Orthorhombic Fr4BiAsN4 from first principles

This crystal was modelled from Fr2AsP2 (Fmmm; itself a constructed crystal) by replacing 50% of the As by Bi in an ordered pattern, then replacing P by N.

How was it computed?
The geometry is from r2SCAN (our DFT code, 500 eV cutoff) under symmetry constraints. Single-point runs followed with the hybrid HSE06 (our DFT code). Values from PBEsol (our DFT code) follow a separate relaxation.

Computing times, on virtual CPUs of a shared Intel Xeon server
Method | k-points | One run
r2SCAN (our DFT code) | 5×5×5 | 2.3 min on 4 CPUs
r2SCAN (VASP) | 5×5×5 | not given
PBEsol (our DFT code) | 5×5×5 | 2.4 min on 2 CPUs
r2SCAN+SOC (our DFT code) | 5×5×5 | 10 min on 2 CPUs
HSE06 (our DFT code) | 5×5×5 | 6.5 min on 8 CPUs
One run is the wall time to compute the 10-atom cell from scratch, at fixed geometry with those k-points, plus any analysis of its bands, orbitals and charges, which differs between methods.

Spin-orbit coupling is left out of the properties listed below, though the crystal holds Bi. The density of states is a broadened average over interpolated bands, and can be 20% or more from the value at the Fermi level itself.

What does the calculation predict?
Method | Band gap (eV) | Formation energy (eV/atom) | Volume per atom (Å³) | Density of states at E_F (states/eV per atom)
r2SCAN | 0.07 | −0.046 | 36.43 | n/a
HSE06 | 0.56 | n/a | n/a | n/a
PBEsol | 0.00 | −0.016 | 34.43 | 0.27

The machine-learned potential PET-MAD-S 1.6 has no result, as it relaxes the crystal to another structure.

Where are the atoms?
The crystal is orthorhombic (Fmm2). Its primitive cell in extended XYZ format, in Å:
10
Lattice="0 5.1389 6.986 5.0738 0 6.986 5.0738 5.1389 0" pbc="T T T"
N 7.408 5.139 6.532
N 2.949 5.139 7.692
N 2.74 5.139 6.532
N 7.199 5.139 7.692
Bi 5.074 5.139 5.17
As 5.074 5.139 8.472
Fr 2.537 2.569 3.353
Fr 7.611 7.708 10.339
Fr 5.074 1.888 7.038
Fr 5.074 8.389 7.038